Relaxed structures from a DFT study of the step SiH3CH3(g) → SiH3* + CH3* (at the two atoms of one dimer (bare Ge and bare Ge)) on otherwise H-covered Si(001)-2×1

They can include metastable forms, forms that only their symmetry keeps from distorting, and reference structures, such as a clean host or a free molecule. Many lattices were held, and may come from another functional. Learned potentials proposed many of the starting structures, and made any amorphous part.

A slab (1 C, 2 Ge, 52 H and 111 Si atoms), relaxed in r2SCAN+rVV10 with the first 64 atoms held:
166
Lattice="15.3748 0 0 0 15.3748 0 0 0 22" pbc="T T F"
H 1.922 0.789 4.75
H 5.766 0.789 4.75
H 9.609 0.789 4.75
H 13.453 0.789 4.75
H 1.922 3.055 4.75
H 5.766 3.055 4.75
H 9.609 3.055 4.75
H 13.453 3.055 4.75
H 1.922 4.633 4.75
H 5.766 4.633 4.75
H 9.609 4.633 4.75
H 13.453 4.633 4.75
H 1.922 6.899 4.75
H 5.766 6.899 4.75
H 9.609 6.899 4.75
H 13.453 6.899 4.75
H 1.922 8.476 4.75
H 5.766 8.476 4.75
H 9.609 8.476 4.75
H 13.453 8.476 4.75
H 1.922 10.742 4.75
H 5.766 10.742 4.75
H 9.609 10.742 4.75
H 13.453 10.742 4.75
H 1.922 12.32 4.75
H 5.766 12.32 4.75
H 9.609 12.32 4.75
H 13.453 12.32 4.75
H 1.922 14.586 4.75
H 5.766 14.586 4.75
H 9.609 14.586 4.75
H 13.453 14.586 4.75
Si 1.922 1.922 5.718
Si 5.766 1.922 5.718
Si 9.609 1.922 5.718
Si 13.453 1.922 5.718
Si 1.922 5.766 5.718
Si 5.766 5.766 5.718
Si 9.609 5.766 5.718
Si 13.453 5.766 5.718
Si 1.922 9.609 5.718
Si 5.766 9.609 5.718
Si 9.609 9.609 5.718
Si 13.453 9.609 5.718
Si 1.922 13.453 5.718
Si 5.766 13.453 5.718
Si 9.609 13.453 5.718
Si 13.453 13.453 5.718
Si 0 1.922 7.077
Si 3.844 1.922 7.077
Si 7.687 1.922 7.077
Si 11.531 1.922 7.077
Si 0 5.766 7.077
Si 3.844 5.766 7.077
Si 7.687 5.766 7.077
Si 11.531 5.766 7.077
Si 0 9.609 7.077
Si 3.844 9.609 7.077
Si 7.687 9.609 7.077
Si 11.531 9.609 7.077
Si 0 13.453 7.077
Si 3.844 13.453 7.077
Si 7.687 13.453 7.077
Si 11.531 13.453 7.077
Si 3.876 0 8.433
Si 7.654 0 8.433
Si 11.564 0 8.433
Si 15.342 0 8.433
Si 3.876 3.843 8.432
Si 7.655 3.844 8.434
Si 11.563 3.843 8.433
Si 15.343 3.843 8.432
Si 3.877 7.687 8.435
Si 7.656 7.687 8.436
Si 11.562 7.687 8.436
Si 15.34 7.687 8.435
Si 3.876 11.532 8.432
Si 7.656 11.531 8.434
Si 11.564 11.532 8.433
Si 15.343 11.532 8.432
Si 1.922 0 9.706
Si 9.609 0 9.704
Si 1.922 3.843 9.706
Si 9.609 3.846 9.709
Si 1.922 7.687 9.706
Si 9.609 7.687 9.714
Si 1.923 11.531 9.706
Si 9.61 11.53 9.707
Si 5.765 0 9.873
Si 13.453 0 9.874
Si 5.764 3.843 9.873
Si 13.454 3.841 9.87
Si 5.767 7.687 9.877
Si 13.451 7.687 9.877
Si 5.765 11.532 9.873
Si 13.455 11.534 9.87
Si 1.922 1.922 11.02
Si 9.609 1.921 11.018
Si 1.921 5.765 11.02
Si 9.608 5.765 11.03
Si 1.922 9.609 11.021
Si 9.611 9.611 11.027
Si 1.922 13.453 11.021
Si 9.609 13.454 11.019
Si 5.764 1.921 11.274
Si 13.453 1.921 11.274
Si 5.764 5.762 11.276
Si 13.452 5.759 11.272
Si 5.764 9.612 11.276
Si 13.453 9.616 11.272
Si 5.765 13.453 11.274
Si 13.453 13.453 11.274
Si 0.109 1.921 12.513
Si 3.734 1.922 12.514
Si 7.797 1.917 12.51
Si 11.421 1.916 12.512
Si 7.791 5.747 12.516
Si 11.426 5.745 12.512
Si 0.107 5.762 12.51
Si 3.732 5.765 12.514
Si 0.108 9.612 12.51
Si 3.734 9.609 12.516
Si 7.794 9.628 12.51
Si 11.426 9.63 12.512
Si 0.109 13.453 12.513
Si 3.734 13.453 12.514
Si 7.797 13.458 12.51
Si 11.421 13.458 12.512
Si 0.718 0 13.731
Si 3.125 0 13.731
Si 8.405 0 13.73
Si 10.812 0 13.731
Si 0.718 3.843 13.731
Si 3.125 3.843 13.732
Si 8.403 3.831 13.734
Si 10.812 3.831 13.732
Si 0.713 7.687 13.723
Si 3.12 7.687 13.73
Si 0.718 11.531 13.731
Si 3.125 11.531 13.732
Si 8.403 11.543 13.732
Si 10.811 11.543 13.732
Ge 8.366 7.689 13.797
Ge 10.869 7.687 13.8
H 0.183 0 15.125
H 3.659 0 15.125
H 7.869 0 15.123
H 11.348 0 15.124
H 0.182 3.844 15.124
H 3.659 3.844 15.126
H 7.868 3.823 15.127
H 11.346 3.829 15.127
H 0.18 7.687 15.119
H 3.637 7.685 15.129
H 0.182 11.53 15.125
H 3.659 11.532 15.126
H 7.866 11.545 15.125
H 11.345 11.547 15.127
C 11.59 7.684 15.632
H 12.681 7.673 15.593
Si 7.561 7.738 16.026
H 6.082 7.872 16.052
H 11.242 6.797 16.164
H 11.258 8.578 16.162
H 7.948 6.492 16.734
H 8.162 8.895 16.737

A slab (1 C, 2 Ge, 52 H and 111 Si atoms), relaxed in rev-vdW-DF2 with the first 64 atoms held:
166
Lattice="15.3748 0 0 0 15.3748 0 0 0 22" pbc="T T F"
H 1.922 0.789 4.75
H 5.766 0.789 4.75
H 9.609 0.789 4.75
H 13.453 0.789 4.75
H 1.922 3.055 4.75
H 5.766 3.055 4.75
H 9.609 3.055 4.75
H 13.453 3.055 4.75
H 1.922 4.633 4.75
H 5.766 4.633 4.75
H 9.609 4.633 4.75
H 13.453 4.633 4.75
H 1.922 6.899 4.75
H 5.766 6.899 4.75
H 9.609 6.899 4.75
H 13.453 6.899 4.75
H 1.922 8.476 4.75
H 5.766 8.476 4.75
H 9.609 8.476 4.75
H 13.453 8.476 4.75
H 1.922 10.742 4.75
H 5.766 10.742 4.75
H 9.609 10.742 4.75
H 13.453 10.742 4.75
H 1.922 12.32 4.75
H 5.766 12.32 4.75
H 9.609 12.32 4.75
H 13.453 12.32 4.75
H 1.922 14.586 4.75
H 5.766 14.586 4.75
H 9.609 14.586 4.75
H 13.453 14.586 4.75
Si 1.922 1.922 5.718
Si 5.766 1.922 5.718
Si 9.609 1.922 5.718
Si 13.453 1.922 5.718
Si 1.922 5.766 5.718
Si 5.766 5.766 5.718
Si 9.609 5.766 5.718
Si 13.453 5.766 5.718
Si 1.922 9.609 5.718
Si 5.766 9.609 5.718
Si 9.609 9.609 5.718
Si 13.453 9.609 5.718
Si 1.922 13.453 5.718
Si 5.766 13.453 5.718
Si 9.609 13.453 5.718
Si 13.453 13.453 5.718
Si 0 1.922 7.077
Si 3.844 1.922 7.077
Si 7.687 1.922 7.077
Si 11.531 1.922 7.077
Si 0 5.766 7.077
Si 3.844 5.766 7.077
Si 7.687 5.766 7.077
Si 11.531 5.766 7.077
Si 0 9.609 7.077
Si 3.844 9.609 7.077
Si 7.687 9.609 7.077
Si 11.531 9.609 7.077
Si 0 13.453 7.077
Si 3.844 13.453 7.077
Si 7.687 13.453 7.077
Si 11.531 13.453 7.077
Si 3.876 0 8.443
Si 7.654 0 8.443
Si 11.564 0 8.443
Si 15.342 0 8.443
Si 3.876 3.843 8.443
Si 7.655 3.844 8.444
Si 11.563 3.843 8.443
Si 15.343 3.843 8.442
Si 3.878 7.687 8.445
Si 7.656 7.687 8.446
Si 11.561 7.687 8.446
Si 15.34 7.687 8.445
Si 3.876 11.532 8.442
Si 7.655 11.531 8.444
Si 11.564 11.532 8.443
Si 15.343 11.532 8.442
Si 1.922 0 9.726
Si 9.609 0 9.724
Si 1.922 3.843 9.726
Si 9.609 3.845 9.728
Si 1.922 7.687 9.726
Si 9.609 7.687 9.735
Si 1.922 11.531 9.726
Si 9.61 11.53 9.727
Si 5.765 0 9.89
Si 13.453 0 9.891
Si 5.764 3.842 9.89
Si 13.455 3.84 9.887
Si 5.767 7.687 9.895
Si 13.45 7.687 9.894
Si 5.764 11.532 9.89
Si 13.455 11.534 9.887
Si 9.609 1.921 11.049
Si 9.61 13.454 11.049
Si 1.922 1.922 11.051
Si 1.921 5.765 11.05
Si 9.608 5.764 11.059
Si 1.922 9.609 11.051
Si 9.611 9.612 11.057
Si 1.922 13.453 11.051
Si 5.765 1.921 11.299
Si 13.453 1.921 11.299
Si 5.763 5.762 11.301
Si 13.453 5.758 11.295
Si 5.763 9.613 11.3
Si 13.453 9.616 11.296
Si 5.765 13.453 11.299
Si 13.453 13.453 11.299
Si 7.794 1.916 12.549
Si 11.424 1.916 12.55
Si 11.43 5.742 12.548
Si 0.104 5.762 12.548
Si 0.105 9.612 12.548
Si 7.791 9.631 12.547
Si 11.431 9.632 12.549
Si 7.794 13.459 12.549
Si 0.106 1.921 12.551
Si 3.737 1.922 12.552
Si 7.788 5.745 12.552
Si 3.735 5.765 12.553
Si 3.736 9.609 12.554
Si 0.107 13.453 12.552
Si 3.737 13.453 12.552
Si 11.424 13.459 12.55
Si 0.713 0 13.783
Si 3.13 0 13.783
Si 8.401 0 13.782
Si 10.817 0 13.783
Si 0.712 3.843 13.783
Si 3.129 3.843 13.784
Si 8.399 3.83 13.785
Si 10.816 3.83 13.783
Si 0.707 7.687 13.775
Si 3.122 7.687 13.782
Ge 8.359 7.689 13.847
Ge 10.878 7.687 13.849
Si 0.713 11.531 13.783
Si 3.13 11.531 13.784
Si 8.399 11.544 13.783
Si 10.817 11.545 13.784
H 0.167 -0.001 15.186
H 3.675 0 15.186
H 7.852 0 15.184
H 11.364 0.001 15.185
H 0.165 3.845 15.185
H 3.675 3.845 15.187
H 7.853 3.825 15.188
H 11.362 3.83 15.188
H 0.16 7.687 15.179
H 3.652 7.686 15.19
H 0.165 11.529 15.185
H 3.676 11.531 15.187
H 7.852 11.546 15.186
H 11.361 11.546 15.188
H 12.718 7.679 15.639
C 11.618 7.684 15.689
Si 7.536 7.734 16.086
H 6.045 7.862 16.103
H 11.275 6.786 16.224
H 11.282 8.583 16.226
H 7.93 6.479 16.798
H 8.134 8.903 16.803

A slab (1 C, 2 Ge, 52 H and 111 Si atoms), relaxed in PBEsol with the first 64 atoms held:
166
Lattice="15.3748 0 0 0 15.3748 0 0 0 22" pbc="T T F"
H 1.922 0.789 4.75
H 5.766 0.789 4.75
H 9.609 0.789 4.75
H 13.453 0.789 4.75
H 1.922 3.055 4.75
H 5.766 3.055 4.75
H 9.609 3.055 4.75
H 13.453 3.055 4.75
H 1.922 4.633 4.75
H 5.766 4.633 4.75
H 9.609 4.633 4.75
H 13.453 4.633 4.75
H 1.922 6.899 4.75
H 5.766 6.899 4.75
H 9.609 6.899 4.75
H 13.453 6.899 4.75
H 1.922 8.476 4.75
H 5.766 8.476 4.75
H 9.609 8.476 4.75
H 13.453 8.476 4.75
H 1.922 10.742 4.75
H 5.766 10.742 4.75
H 9.609 10.742 4.75
H 13.453 10.742 4.75
H 1.922 12.32 4.75
H 5.766 12.32 4.75
H 9.609 12.32 4.75
H 13.453 12.32 4.75
H 1.922 14.586 4.75
H 5.766 14.586 4.75
H 9.609 14.586 4.75
H 13.453 14.586 4.75
Si 1.922 1.922 5.718
Si 5.766 1.922 5.718
Si 9.609 1.922 5.718
Si 13.453 1.922 5.718
Si 1.922 5.766 5.718
Si 5.766 5.766 5.718
Si 9.609 5.766 5.718
Si 13.453 5.766 5.718
Si 1.922 9.609 5.718
Si 5.766 9.609 5.718
Si 9.609 9.609 5.718
Si 13.453 9.609 5.718
Si 1.922 13.453 5.718
Si 5.766 13.453 5.718
Si 9.609 13.453 5.718
Si 13.453 13.453 5.718
Si 0 1.922 7.077
Si 3.844 1.922 7.077
Si 7.687 1.922 7.077
Si 11.531 1.922 7.077
Si 0 5.766 7.077
Si 3.844 5.766 7.077
Si 7.687 5.766 7.077
Si 11.531 5.766 7.077
Si 0 9.609 7.077
Si 3.844 9.609 7.077
Si 7.687 9.609 7.077
Si 11.531 9.609 7.077
Si 0 13.453 7.077
Si 3.844 13.453 7.077
Si 7.687 13.453 7.077
Si 11.531 13.453 7.077
Si 3.878 0 8.432
Si 7.652 0 8.432
Si 11.566 0 8.432
Si 15.34 0 8.433
Si 3.878 3.843 8.432
Si 7.653 3.844 8.433
Si 11.565 3.843 8.433
Si 15.341 3.843 8.431
Si 3.88 7.687 8.434
Si 7.654 7.687 8.435
Si 11.564 7.687 8.435
Si 15.339 7.687 8.434
Si 3.879 11.531 8.432
Si 7.654 11.531 8.433
Si 11.566 11.531 8.432
Si 15.341 11.532 8.432
Si 1.922 0 9.705
Si 9.609 0 9.703
Si 1.922 3.843 9.704
Si 9.609 3.846 9.707
Si 1.922 7.687 9.704
Si 9.609 7.687 9.711
Si 1.922 11.531 9.704
Si 9.61 11.53 9.706
Si 5.765 0 9.874
Si 13.453 0 9.874
Si 5.765 3.843 9.874
Si 13.454 3.841 9.871
Si 5.767 7.687 9.877
Si 13.451 7.687 9.877
Si 5.765 11.532 9.873
Si 13.455 11.533 9.871
Si 1.922 1.922 11.02
Si 9.609 1.921 11.018
Si 1.922 5.765 11.02
Si 9.608 5.766 11.029
Si 1.922 9.609 11.02
Si 9.61 9.61 11.027
Si 1.922 13.453 11.02
Si 9.609 13.454 11.019
Si 5.764 1.921 11.273
Si 13.453 1.921 11.273
Si 5.764 5.763 11.275
Si 13.452 5.76 11.271
Si 5.765 9.612 11.274
Si 13.452 9.615 11.271
Si 5.765 13.454 11.273
Si 13.453 13.454 11.273
Si 0.108 1.921 12.51
Si 3.735 1.921 12.511
Si 7.795 1.916 12.508
Si 11.422 1.915 12.508
Si 7.791 5.749 12.513
Si 11.426 5.747 12.51
Si 0.107 5.763 12.507
Si 3.734 5.765 12.511
Si 0.107 9.612 12.507
Si 3.735 9.61 12.511
Si 7.794 9.627 12.509
Si 11.426 9.627 12.511
Si 0.108 13.453 12.51
Si 3.735 13.453 12.511
Si 7.796 13.459 12.508
Si 11.423 13.46 12.508
Si 0.722 0 13.724
Si 3.121 0 13.725
Si 8.409 0.001 13.724
Si 10.808 0 13.725
Si 0.721 3.843 13.724
Si 3.121 3.843 13.725
Si 8.408 3.831 13.725
Si 10.808 3.83 13.722
Si 0.719 7.687 13.717
Si 3.119 7.687 13.723
Si 0.722 11.531 13.724
Si 3.121 11.532 13.725
Si 8.408 11.544 13.724
Si 10.808 11.544 13.722
Ge 8.37 7.689 13.795
Ge 10.869 7.687 13.803
H 0.188 -0.001 15.133
H 3.655 0 15.134
H 7.873 0 15.132
H 11.344 0.001 15.132
H 0.187 3.843 15.132
H 3.654 3.844 15.134
H 7.877 3.826 15.135
H 11.341 3.828 15.132
H 0.182 7.687 15.127
H 3.646 7.687 15.135
H 0.187 11.53 15.132
H 3.654 11.532 15.134
H 7.875 11.544 15.133
H 11.34 11.548 15.133
C 11.588 7.684 15.632
H 12.689 7.681 15.592
Si 7.551 7.731 16.023
H 6.057 7.848 16.041
H 11.243 6.785 16.165
H 11.246 8.583 16.168
H 7.951 6.477 16.741
H 8.139 8.906 16.746
